Relaxed structures from a DFT study of Sb on Ge's site at the perfect screw dislocation in Ge (Fd-3m)

They can include metastable forms and reference structures, such as a clean host or a free molecule. Learned potentials proposed many of the starting structures, and made any amorphous part.

The defect in the dipole's cell (Ge575Sb, net moment 1 μB), relaxed in r2SCAN:
576
Lattice="21.2816 -19.7002 2.0054 20.7081 19.7002 -2.014 0 0 16.0607" pbc="T T T"
Ge 30.168 10.259 -0.993
Ge 27.835 9.483 -0.763
Ge 13.866 6.901 -0.661
Ge 13.871 9.358 -0.728
Ge 25.518 6.195 -0.553
Ge 16.189 10.199 -0.587
Ge 23.174 10.286 -0.562
Ge 16.189 12.658 -0.559
Ge 25.486 13.592 -0.603
Ge 18.553 6.135 -0.488
Ge 20.866 6.981 -0.475
Ge 20.856 9.441 -0.521
Ge 23.166 12.747 -0.514
Ge 18.503 13.502 -0.476
Ge 18.584 3.678 -0.341
Ge 18.481 15.961 -0.343
Ge 20.785 16.82 -0.318
Ge 20.722 19.275 -0.063
Ge 14.189 -0.475 0.048
Ge 16.447 0.378 -0.033
Ge 40.82 0.4 -0.007
Ge 5.838 0.474 0.086
Ge 30.08 0.552 0.3
Ge 25.752 -3.664 0.407
Ge 14.115 -2.938 0.372
Ge 5.715 2.922 0.373
Ge 36.218 3.679 0.364
Ge 28.071 -2.819 0.551
Sb 33.769 2.7 0.639
Ge 8.048 3.67 0.627
Ge 11.825 -6.294 0.75
Ge 11.835 -3.875 0.667
Ge 8.046 6.149 0.73
Ge 30.459 -6.976 0.867
Ge 31.338 6.986 0.903
Ge 10.359 9.417 1.007
Ge 31.353 9.445 0.965
Ge 9.47 -6.981 1.091
Ge 10.36 6.95 1.089
Ge 32.775 -6.176 1.221
Ge 28.987 6.283 1.233
Ge 12.696 10.189 1.232
Ge 32.776 -3.697 1.322
Ge 28.963 3.863 1.32
Ge 26.674 10.292 1.295
Ge 7.064 -2.772 1.44
Ge 12.753 2.797 1.404
Ge 15.05 6.104 1.396
Ge 17.363 9.396 1.438
Ge 24.348 9.472 1.428
Ge 26.674 12.76 1.352
Ge 15.016 13.469 1.438
Ge 22.039 6.166 1.541
Ge 17.371 6.938 1.491
Ge 24.354 7.012 1.465
Ge 19.679 10.24 1.485
Ge 19.67 12.699 1.526
Ge 21.983 13.544 1.518
Ge 4.75 -3.64 1.563
Ge 35.119 -2.979 1.567
Ge 26.69 2.919 1.601
Ge 15.07 3.643 1.55
Ge 10.754 -0.568 1.673
Ge 19.758 2.854 1.703
Ge 22.062 3.706 1.683
Ge 21.952 16.002 1.659
Ge 35 -0.538 1.858
Ge 26.634 0.455 1.914
Ge 17.54 -0.455 2.035
Ge 24.376 -0.399 1.995
Ge 2.294 0.438 1.984
Ge 12.971 0.369 1.963
Ge 19.841 0.401 1.982
Ge 37.306 0.366 1.966
Ge 6.973 -0.339 2.117
Ge 20.05 -16.845 2.267
Ge 22.353 -15.984 2.29
Ge 22.237 -3.698 2.301
Ge 17.595 -2.911 2.276
Ge 24.543 -2.845 2.345
Ge 22.323 -13.526 2.431
Ge 19.958 -6.996 2.438
Ge 22.272 -6.154 2.447
Ge 15.287 -3.755 2.381
Ge 37.284 2.817 2.359
Ge 4.547 3.742 2.386
Ge 17.674 -12.749 2.476
Ge 24.637 -12.685 2.509
Ge 17.656 -10.29 2.529
Ge 24.634 -10.224 2.542
Ge 19.973 -9.453 2.481
Ge 15.301 -6.211 2.523
Ge 15.348 -13.567 2.57
Ge 26.955 -6.922 2.617
Ge 10.624 -2.893 2.613
Ge 12.982 -9.494 2.74
Ge 26.951 -9.381 2.683
Ge 12.988 -7.043 2.744
Ge 29.31 -3.652 2.687
Ge 29.293 -6.127 2.811
Ge 9.201 3.006 2.761
Ge 30.095 0.605 2.948
Ge 32.417 3.767 2.859
Ge 32.52 6.204 2.87
Ge 9.103 0.597 3.047
Ge 30.169 10.276 3.032
Ge 33.981 -7.058 3.228
Ge 8.298 -6.125 3.17
Ge 11.549 6.112 3.168
Ge 8.315 -3.652 3.285
Ge 31.621 -2.89 3.348
Ge 30.111 3.016 3.282
Ge 11.553 3.641 3.314
Ge 27.835 7.027 3.303
Ge 13.864 9.395 3.294
Ge 27.84 9.487 3.285
Ge 13.872 6.929 3.361
Ge 16.191 10.206 3.429
Ge 25.484 13.578 3.399
Ge 18.546 6.125 3.523
Ge 25.516 6.201 3.472
Ge 20.861 6.974 3.537
Ge 20.854 9.433 3.49
Ge 23.171 10.277 3.451
Ge 16.184 12.663 3.458
Ge 23.166 12.736 3.497
Ge 18.497 13.512 3.54
Ge 36.29 -3.776 3.579
Ge 3.546 -2.838 3.631
Ge 16.262 2.816 3.617
Ge 25.529 3.743 3.606
Ge 38.593 -2.917 3.685
Ge 23.228 2.891 3.716
Ge 18.574 3.667 3.67
Ge 18.474 15.973 3.676
Ge 20.78 16.823 3.703
Ge 38.538 -0.457 3.923
Ge 27.965 -0.341 3.87
Ge 3.381 -0.394 3.982
Ge 21.004 -0.423 4.022
Ge 16.309 0.37 3.988
Ge 23.287 0.437 3.992
Ge 33.96 0.379 3.967
Ge 40.84 0.4 3.98
Ge 20.697 19.277 3.98
Ge 13.99 -0.49 4.098
Ge 5.638 0.459 4.067
Ge 23.526 -16.808 4.272
Ge 18.884 -16.029 4.317
Ge 18.764 -3.73 4.301
Ge 21.07 -2.877 4.277
Ge 31.753 -0.568 4.299
Ge 21.153 -12.719 4.45
Ge 18.791 -6.187 4.439
Ge 25.743 -3.642 4.419
Ge 14.113 -2.938 4.386
Ge 5.715 2.922 4.389
Ge 36.061 3.65 4.415
Ge 18.838 -13.567 4.463
Ge 25.808 -13.502 4.519
Ge 21.143 -10.258 4.492
Ge 23.462 -9.416 4.534
Ge 16.477 -7.024 4.519
Ge 23.454 -6.954 4.481
Ge 28.06 -2.778 4.537
Ge 14.167 -12.775 4.643
Ge 16.482 -9.482 4.554
Ge 25.773 -6.109 4.578
Ge 11.78 -3.686 4.644
Ge 33.745 2.796 4.616
Ge 28.129 -12.687 4.693
Ge 14.166 -10.32 4.697
Ge 28.129 -10.23 4.707
Ge 7.993 3.859 4.683
Ge 11.78 -6.165 4.752
Ge 8.002 6.278 4.761
Ge 30.466 -6.986 4.888
Ge 31.331 7.002 4.94
Ge 30.458 -9.447 4.961
Ge 10.364 9.427 5.022
Ge 31.343 9.457 4.994
Ge 9.464 -6.96 5.119
Ge 10.356 6.966 5.097
Ge 32.821 -6.297 5.22
Ge 32.832 -3.876 5.294
Ge 29.024 6.166 5.268
Ge 12.693 10.208 5.276
Ge 26.654 10.319 5.311
Ge 7.075 -2.815 5.422
Ge 28.988 3.687 5.403
Ge 15.05 6.087 5.409
Ge 17.365 9.39 5.45
Ge 24.341 9.472 5.446
Ge 26.657 12.774 5.373
Ge 12.764 2.758 5.451
Ge 17.371 6.929 5.507
Ge 24.343 7.013 5.483
Ge 19.682 10.238 5.497
Ge 19.676 12.699 5.535
Ge 15.016 13.48 5.456
Ge 21.992 13.547 5.529
Ge 4.757 -3.661 5.564
Ge 35.112 -2.939 5.576
Ge 26.673 2.922 5.634
Ge 15.079 3.62 5.569
Ge 22.03 6.17 5.556
Ge 9.072 0.55 5.687
Ge 19.75 2.856 5.716
Ge 22.053 3.712 5.697
Ge 21.965 16.007 5.669
Ge 35.185 -0.472 5.885
Ge 26.826 0.473 5.9
Ge 17.535 -0.457 6.001
Ge 6.857 -0.388 5.981
Ge 24.509 -0.392 6.006
Ge 19.818 0.401 5.97
Ge 37.444 0.375 5.991
Ge 12.854 0.324 6.127
Ge 2.289 0.435 6.051
Ge 20.06 -16.847 6.284
Ge 22.362 -15.994 6.305
Ge 22.246 -3.69 6.321
Ge 17.587 -2.91 6.282
Ge 37.278 2.82 6.345
Ge 22.33 -13.534 6.445
Ge 15.283 -3.758 6.4
Ge 24.558 -2.838 6.371
Ge 4.546 3.74 6.399
Ge 17.661 -12.752 6.495
Ge 24.644 -12.69 6.524
Ge 17.652 -10.292 6.546
Ge 19.97 -9.452 6.5
Ge 19.96 -6.993 6.457
Ge 15.301 -6.215 6.531
Ge 22.277 -6.149 6.465
Ge 15.342 -13.591 6.606
Ge 24.634 -10.232 6.557
Ge 26.95 -6.952 6.625
Ge 9.203 2.873 6.628
Ge 12.975 -9.489 6.727
Ge 26.959 -9.417 6.691
Ge 12.979 -7.03 6.709
Ge 29.27 -3.662 6.672
Ge 32.491 3.649 6.733
Ge 29.273 -6.133 6.818
Ge 10.627 -3.022 6.777
Ge 31.722 -0.611 6.94
Ge 32.518 6.123 6.857
Ge 10.725 -0.613 7.062
Ge 30.161 10.275 7.053
Ge 8.277 -6.121 7.197
Ge 31.623 -3.024 7.217
Ge 11.529 6.106 7.175
Ge 33.976 -7.035 7.291
Ge 8.276 -3.654 7.336
Ge 11.513 3.633 7.296
Ge 27.823 7.04 7.273
Ge 13.872 9.358 7.3
Ge 27.83 9.49 7.272
Ge 30.184 2.884 7.403
Ge 13.867 6.9 7.368
Ge 16.19 10.196 7.438
Ge 25.486 13.592 7.429
Ge 18.553 6.134 7.542
Ge 25.513 6.198 7.482
Ge 20.857 9.441 7.509
Ge 23.173 10.286 7.469
Ge 16.192 12.654 7.462
Ge 23.167 12.747 7.517
Ge 36.281 -3.762 7.579
Ge 3.569 -2.842 7.636
Ge 16.28 2.824 7.644
Ge 25.513 3.741 7.635
Ge 20.866 6.981 7.557
Ge 18.504 13.503 7.551
Ge 38.585 -2.914 7.709
Ge 23.213 2.891 7.728
Ge 18.584 3.677 7.691
Ge 18.482 15.962 7.682
Ge 20.787 16.818 7.71
Ge 33.858 0.328 7.845
Ge 38.534 -0.46 7.988
Ge 3.523 -0.393 8.002
Ge 20.979 -0.424 8.011
Ge 27.849 -0.388 8.031
Ge 16.448 0.379 7.997
Ge 23.278 0.434 7.959
Ge 40.815 0.402 8.023
Ge 20.725 19.273 7.962
Ge 14.19 -0.474 8.079
Ge 5.841 0.472 8.115
Ge 23.522 -16.807 8.299
Ge 18.874 -16.021 8.32
Ge 18.755 -3.726 8.313
Ge 21.061 -2.877 8.289
Ge 30.066 0.552 8.318
Ge 25.75 -3.665 8.438
Ge 14.115 -2.937 8.403
Ge 5.719 2.92 8.402
Ge 36.069 3.623 8.416
Ge 18.843 -13.564 8.473
Ge 25.811 -13.502 8.544
Ge 21.156 -12.72 8.46
Ge 21.144 -10.262 8.505
Ge 23.461 -9.42 8.548
Ge 16.466 -7.028 8.535
Ge 23.451 -6.961 8.497
Ge 18.781 -6.186 8.453
Ge 16.473 -9.488 8.569
Ge 25.771 -6.127 8.59
Ge 28.067 -2.818 8.582
Ge 33.754 2.755 8.564
Ge 14.144 -12.771 8.653
Ge 14.145 -10.302 8.711
Ge 11.837 -3.873 8.699
Ge 8.051 3.67 8.657
Ge 28.124 -12.666 8.76
Ge 28.126 -10.213 8.752
Ge 11.825 -6.292 8.782
Ge 8.047 6.148 8.76
Ge 30.461 -6.974 8.896
Ge 31.346 6.977 8.935
Ge 30.462 -9.441 8.977
Ge 10.359 9.416 9.036
Ge 31.354 9.438 8.998
Ge 9.468 -6.97 9.131
Ge 10.361 6.949 9.119
Ge 32.776 -6.174 9.249
Ge 32.778 -3.696 9.347
Ge 28.992 6.282 9.262
Ge 12.696 10.187 9.261
Ge 26.671 10.296 9.329
Ge 12.752 2.798 9.434
Ge 28.979 3.862 9.35
Ge 15.05 6.105 9.427
Ge 26.672 12.764 9.386
Ge 7.065 -2.772 9.471
Ge 17.37 6.938 9.521
Ge 24.351 7.015 9.499
Ge 17.363 9.396 9.466
Ge 24.345 9.474 9.462
Ge 19.678 10.241 9.515
Ge 15.019 13.461 9.456
Ge 21.982 13.545 9.548
Ge 4.751 -3.64 9.595
Ge 35.113 -2.951 9.593
Ge 26.701 2.921 9.634
Ge 15.07 3.644 9.58
Ge 22.038 6.167 9.574
Ge 19.67 12.699 9.555
Ge 10.754 -0.567 9.704
Ge 19.754 2.854 9.737
Ge 22.056 3.707 9.719
Ge 21.952 16.001 9.689
Ge 34.992 -0.503 9.87
Ge 26.631 0.456 9.947
Ge 24.373 -0.4 10.027
Ge 2.297 0.438 10.011
Ge 12.971 0.37 9.993
Ge 19.841 0.401 10.014
Ge 37.307 0.369 9.999
Ge 17.54 -0.455 10.067
Ge 6.973 -0.34 10.148
Ge 20.044 -16.843 10.294
Ge 22.349 -15.985 10.32
Ge 22.235 -3.7 10.332
Ge 17.594 -2.912 10.307
Ge 15.287 -3.755 10.412
Ge 24.54 -2.846 10.375
Ge 37.263 2.819 10.365
Ge 4.549 3.741 10.414
Ge 22.322 -13.527 10.46
Ge 17.656 -12.765 10.505
Ge 24.637 -12.686 10.539
Ge 19.966 -9.461 10.512
Ge 19.954 -7.001 10.468
Ge 22.268 -6.157 10.478
Ge 15.335 -13.609 10.601
Ge 17.648 -10.304 10.558
Ge 24.634 -10.226 10.572
Ge 26.954 -6.925 10.647
Ge 15.3 -6.212 10.554
Ge 10.624 -2.892 10.644
Ge 26.95 -9.382 10.713
Ge 29.307 -3.658 10.716
Ge 32.545 3.637 10.707
Ge 12.982 -9.495 10.771
Ge 12.987 -7.044 10.775
Ge 29.292 -6.131 10.84
Ge 9.202 3.007 10.792
Ge 32.543 6.108 10.858
Ge 30.094 0.595 10.959
Ge 9.103 0.597 11.077
Ge 30.172 10.27 11.062
Ge 8.295 -6.118 11.206
Ge 11.549 6.112 11.199
Ge 33.981 -7.061 11.255
Ge 8.314 -3.647 11.321
Ge 30.194 3.003 11.268
Ge 11.553 3.642 11.344
Ge 27.841 7.023 11.333
Ge 13.864 9.395 11.324
Ge 27.841 9.483 11.314
Ge 31.62 -2.904 11.375
Ge 13.872 6.93 11.392
Ge 25.481 13.58 11.431
Ge 25.52 6.201 11.502
Ge 20.852 9.434 11.522
Ge 16.191 10.205 11.457
Ge 23.168 10.278 11.483
Ge 16.184 12.661 11.482
Ge 23.163 12.738 11.528
Ge 36.296 -3.788 11.585
Ge 16.259 2.816 11.649
Ge 25.534 3.743 11.634
Ge 18.544 6.128 11.555
Ge 20.859 6.975 11.568
Ge 18.497 13.51 11.57
Ge 38.595 -2.921 11.711
Ge 3.546 -2.838 11.661
Ge 23.231 2.891 11.746
Ge 18.57 3.668 11.702
Ge 18.475 15.97 11.704
Ge 20.779 16.823 11.732
Ge 38.55 -0.461 11.944
Ge 27.968 -0.346 11.897
Ge 3.381 -0.393 12.011
Ge 33.974 0.348 12.003
Ge 16.308 0.37 12.019
Ge 23.287 0.437 12.024
Ge 40.848 0.397 12.006
Ge 20.7 19.276 12.009
Ge 13.989 -0.491 12.129
Ge 21.004 -0.423 12.053
Ge 5.638 0.46 12.098
Ge 23.529 -16.809 12.297
Ge 18.868 -16.03 12.338
Ge 18.763 -3.732 12.332
Ge 21.069 -2.878 12.308
Ge 31.754 -0.582 12.308
Ge 25.741 -3.644 12.448
Ge 14.112 -2.939 12.417
Ge 5.714 2.922 12.419
Ge 36.075 3.645 12.436
Ge 18.835 -13.569 12.489
Ge 25.808 -13.503 12.549
Ge 21.151 -12.721 12.479
Ge 21.141 -10.26 12.521
Ge 16.475 -7.029 12.549
Ge 23.452 -6.956 12.511
Ge 18.789 -6.19 12.469
Ge 16.479 -9.489 12.583
Ge 23.46 -9.418 12.564
Ge 25.772 -6.112 12.608
Ge 28.057 -2.783 12.565
Ge 33.77 2.77 12.597
Ge 14.162 -12.787 12.658
Ge 28.129 -12.689 12.723
Ge 14.163 -10.331 12.726
Ge 28.129 -10.232 12.736
Ge 11.779 -3.687 12.674
Ge 7.992 3.859 12.713
Ge 11.779 -6.165 12.782
Ge 8.001 6.278 12.792
Ge 30.464 -6.992 12.917
Ge 31.356 6.954 12.937
Ge 30.457 -9.452 12.991
Ge 31.354 9.421 13.006
Ge 9.464 -6.963 13.149
Ge 10.355 6.965 13.128
Ge 10.363 9.425 13.053
Ge 32.82 -6.307 13.249
Ge 32.831 -3.888 13.321
Ge 29.039 6.152 13.29
Ge 12.692 10.206 13.308
Ge 26.656 10.317 13.339
Ge 29.03 3.671 13.396
Ge 15.049 6.088 13.44
Ge 26.656 12.773 13.402
Ge 7.071 -2.81 13.453
Ge 12.762 2.758 13.482
Ge 17.368 6.932 13.538
Ge 24.344 7.013 13.512
Ge 17.362 9.394 13.482
Ge 24.341 9.472 13.475
Ge 19.68 10.239 13.529
Ge 15.019 13.467 13.487
Ge 4.755 -3.659 13.596
Ge 35.127 -2.992 13.59
Ge 26.7 2.918 13.648
Ge 15.077 3.621 13.6
Ge 22.031 6.17 13.586
Ge 19.674 12.699 13.567
Ge 21.989 13.548 13.56
Ge 9.071 0.55 13.719
Ge 19.749 2.856 13.745
Ge 22.054 3.712 13.725
Ge 21.962 16.009 13.701
Ge 35.227 -0.544 13.87
Ge 26.835 0.47 13.928
Ge 17.534 -0.458 14.031
Ge 6.854 -0.385 14.013
Ge 24.515 -0.391 14.036
Ge 19.817 0.401 14.001
Ge 37.462 0.359 14.017
Ge 2.291 0.435 14.082
Ge 12.853 0.324 14.157
Ge 20.065 -16.849 14.296
Ge 22.364 -15.994 14.327
Ge 17.586 -2.912 14.312
Ge 37.319 2.812 14.339
Ge 15.282 -3.761 14.43
Ge 22.247 -3.69 14.351
Ge 24.559 -2.838 14.401
Ge 4.544 3.74 14.428
Ge 22.329 -13.535 14.472
Ge 17.661 -12.755 14.523
Ge 19.97 -9.453 14.53
Ge 19.961 -6.994 14.487
Ge 22.277 -6.149 14.495
Ge 15.342 -13.594 14.625
Ge 24.643 -12.692 14.553
Ge 17.652 -10.294 14.575
Ge 24.632 -10.235 14.586
Ge 15.3 -6.218 14.56
Ge 26.957 -9.422 14.72
Ge 12.978 -7.035 14.738
Ge 26.946 -6.958 14.655
Ge 29.262 -3.676 14.699
Ge 9.201 2.873 14.659
Ge 32.461 3.652 14.683
Ge 12.977 -9.495 14.753
Ge 29.269 -6.144 14.848
Ge 10.625 -3.022 14.807
Ge 31.693 -0.641 14.942
Ge 32.527 6.126 14.891
Ge 10.724 -0.613 15.092
Ge 8.276 -6.121 15.225
Ge 31.614 -3.048 15.245
Ge 11.528 6.106 15.206
Ge 33.975 -7.038 15.324
Ge 11.511 3.633 15.328
Ge 27.83 7.031 15.294
Ge 8.274 -3.653 15.364
Ge 30.175 2.88 15.436
Ge 36.288 -3.781 15.611
Ge 38.587 -2.921 15.74
Ge 3.566 -2.841 15.667
Ge 16.28 2.824 15.674
Ge 25.526 3.738 15.651
Ge 33.885 0.134 15.818
Ge 23.221 2.891 15.75
Ge 38.54 -0.467 16.021
Ge 3.521 -0.392 16.035
Ge 20.98 -0.423 16.04
Ge 23.281 0.434 15.988
Ge 27.86 -0.388 16.062
Ge 23.52 -16.807 16.326
Ge 18.904 -16.02 16.341
Ge 18.756 -3.726 16.343
Ge 21.063 -2.877 16.318
Ge 18.846 -13.562 16.499
Ge 21.159 -12.718 16.489
Ge 21.146 -10.26 16.534
Ge 23.452 -6.96 16.527
Ge 18.782 -6.185 16.483
Ge 25.81 -13.502 16.574
Ge 16.476 -9.487 16.599
Ge 23.462 -9.419 16.578
Ge 16.467 -7.028 16.565
Ge 25.772 -6.126 16.62
Ge 14.15 -12.767 16.672
Ge 14.147 -10.299 16.74
Ge 28.123 -12.667 16.791
Ge 28.125 -10.214 16.783
Ge 30.462 -9.442 17.009
